Relaxed surfaces of Na2SbBiO6 (Pnn2)

Miller indices refer to the conventional cell with roughly a = 5.4 Å, b = 5.5 Å, c = 8.8 Å. A slab's termination, or an adsorbate's site, needn't be the most stable one. Unless it was free, the lattice is the bulk crystal's, which may come from another functional.

A (011) slab (8 Bi, 16 Na, 48 O and 8 Sb atoms), relaxed in r2SCAN with the first 30 atoms held:
80
Lattice="10.2973 0 0 0 10.9608 0 0 0 24.1252" pbc="T T F"
O 4.316 0.414 6.328
O 9.464 7.807 6.328
Na 2.922 9.468 6.35
Na 8.072 9.717 6.353
Na 3.664 2.551 6.725
Na 8.813 5.67 6.723
O 5.638 3.874 7.099
O 0.489 4.346 7.099
O 5.881 9.213 7.153
O 0.732 9.969 7.154
O 6.956 0.897 7.812
O 1.716 1.832 7.761
O 6.864 6.389 7.762
O 1.807 7.324 7.813
Sb 10.267 8.271 7.96
Sb 5.118 10.911 7.961
Sb 0.002 2.78 8.139
Sb 5.151 5.44 8.139
O 8.441 3.491 8.254
O 3.293 4.729 8.253
O 8.491 9.026 8.631
O 3.343 10.155 8.63
Bi 6.558 2.664 8.829
Bi 1.409 5.556 8.829
O 4.713 1.698 8.927
O 9.862 6.522 8.926
Bi 6.588 8.225 8.868
Bi 1.44 10.957 8.868
O 9.844 1.107 8.985
O 4.695 7.113 8.985
O 0.693 9.162 9.63
O 5.842 10.02 9.629
O 0.767 3.73 9.674
O 5.914 4.489 9.675
Na 2.986 8.225 9.729
Na 8.135 10.955 9.731
Na 3.05 2.758 9.865
Na 8.196 5.465 9.866
O 1.747 0.857 10.814
O 7.037 1.932 10.756
O 1.897 6.287 10.754
O 6.89 7.361 10.812
Na 5.776 0.02 11.571
Na 0.629 8.198 11.57
O 2.856 9.411 11.65
O 8.002 9.768 11.65
Na 0.7 2.816 11.716
Na 5.845 5.393 11.724
O 3.031 3.837 11.787
O 8.168 4.381 11.784
O 9.235 1.706 12.332
O 4.088 6.505 12.349
O 4.049 0.967 12.486
O 9.196 7.25 12.478
Sb 2.269 0.126 12.598
Sb 7.466 2.702 12.567
Sb 2.312 5.512 12.568
Sb 7.416 8.091 12.597
O 5.698 3.467 12.883
O 0.542 4.746 12.859
O 5.667 9 13.071
O 0.52 10.179 13.07
Bi 3.685 8.321 13.164
Bi 8.836 10.854 13.163
O 7.036 0.957 13.503
Bi 3.749 2.812 13.524
Bi 8.896 5.406 13.516
O 1.879 7.259 13.496
O 1.811 1.752 13.597
O 6.961 6.465 13.594
O 8.248 9.196 14.236
O 3.099 9.976 14.236
O 8.136 3.536 14.26
O 2.962 4.67 14.266
Na 5.183 0.169 14.637
Na 0.037 8.038 14.645
Na 6.088 4.032 15.196
Na 0.903 4.107 15.155
O 4.536 2.298 15.267
O 9.694 5.903 15.258
